Relaxed structures: I4/mmm WSi2(101) on Pnma LaYO3(001)

8 cells of WSi2(101) on 2 of LaYO3(001), with [1-3-1] along [100]; the film is strained by +0.5% and −5.0% in the plane and +1.5% along its normal. The learned potential PET-MAD placed the film on the substrate, for up to three pairs of terminations. DFT then relaxed up to 6 Å on each side of the interface, with the rest of the substrate held and the rest of the film rigid, and the same atoms of each slab alone.

The strained slab of I4/mmm WSi2(101) alone (64 Si and 32 W atoms), relaxed in r2SCAN+rVV10:
96
Lattice="6.0746 0 0 0 16.9742 0 0 0 24" pbc="T T F"
Si 3.139 0.182 6.525
Si 5.416 2.304 6.525
Si 1.62 4.426 6.525
Si 3.898 6.548 6.525
Si 0.101 8.669 6.525
Si 2.379 10.791 6.525
Si 4.657 12.913 6.525
Si 0.861 15.035 6.525
W 0.849 0.46 7.537
W 3.127 2.582 7.537
W 5.405 4.704 7.537
W 1.608 6.826 7.537
W 3.886 8.947 7.537
W 0.089 11.069 7.537
W 2.367 13.191 7.537
W 4.645 15.313 7.537
Si 4.644 0.744 8.433
Si 0.848 2.866 8.433
Si 3.126 4.988 8.433
Si 5.404 7.109 8.433
Si 1.607 9.231 8.433
Si 3.885 11.353 8.433
Si 0.088 13.475 8.433
Si 2.366 15.597 8.433
Si 2.375 1.053 9.465
Si 4.653 3.175 9.465
Si 0.857 5.297 9.465
Si 3.135 7.418 9.465
Si 5.413 9.54 9.465
Si 1.616 11.662 9.465
Si 3.894 13.784 9.465
Si 0.098 15.906 9.465
W 0.084 1.357 10.499
W 2.362 3.478 10.499
W 4.64 5.6 10.499
W 0.843 7.722 10.499
W 3.121 9.844 10.499
W 5.399 11.965 10.499
W 1.602 14.087 10.499
W 3.88 16.209 10.499
Si 3.868 1.662 11.488
Si 0.071 3.784 11.488
Si 2.349 5.905 11.488
Si 4.627 8.027 11.488
Si 0.831 10.149 11.488
Si 3.108 12.271 11.488
Si 5.386 14.393 11.488
Si 1.59 16.514 11.488
Si 1.597 1.978 12.502
Si 3.875 4.1 12.502
Si 0.078 6.222 12.502
Si 2.356 8.344 12.502
Si 4.634 10.466 12.502
Si 0.837 12.587 12.502
Si 3.115 14.709 12.502
Si 5.393 16.831 12.502
W 3.107 0.157 13.482
W 5.385 2.278 13.482
W 1.588 4.4 13.482
W 3.866 6.522 13.482
W 0.069 8.644 13.482
W 2.347 10.765 13.482
W 4.625 12.887 13.482
W 0.829 15.009 13.482
Si 0.821 0.447 14.518
Si 3.099 2.569 14.518
Si 5.377 4.691 14.518
Si 1.58 6.812 14.518
Si 3.858 8.934 14.518
Si 0.062 11.056 14.518
Si 2.34 13.178 14.518
Si 4.618 15.3 14.518
Si 4.631 0.746 15.52
Si 0.834 2.868 15.52
Si 3.112 4.99 15.52
Si 5.39 7.112 15.52
Si 1.593 9.233 15.52
Si 3.871 11.355 15.52
Si 0.075 13.477 15.52
Si 2.353 15.599 15.52
W 2.345 1.041 16.433
W 4.623 3.163 16.433
W 0.826 5.285 16.433
W 3.104 7.406 16.433
W 5.382 9.528 16.433
W 1.586 11.65 16.433
W 3.864 13.772 16.433
W 0.067 15.893 16.433
Si 0.048 1.321 17.433
Si 2.325 3.443 17.433
Si 4.604 5.564 17.433
Si 0.807 7.686 17.433
Si 3.085 9.808 17.433
Si 5.363 11.93 17.433
Si 1.566 14.052 17.433
Si 3.844 16.173 17.433
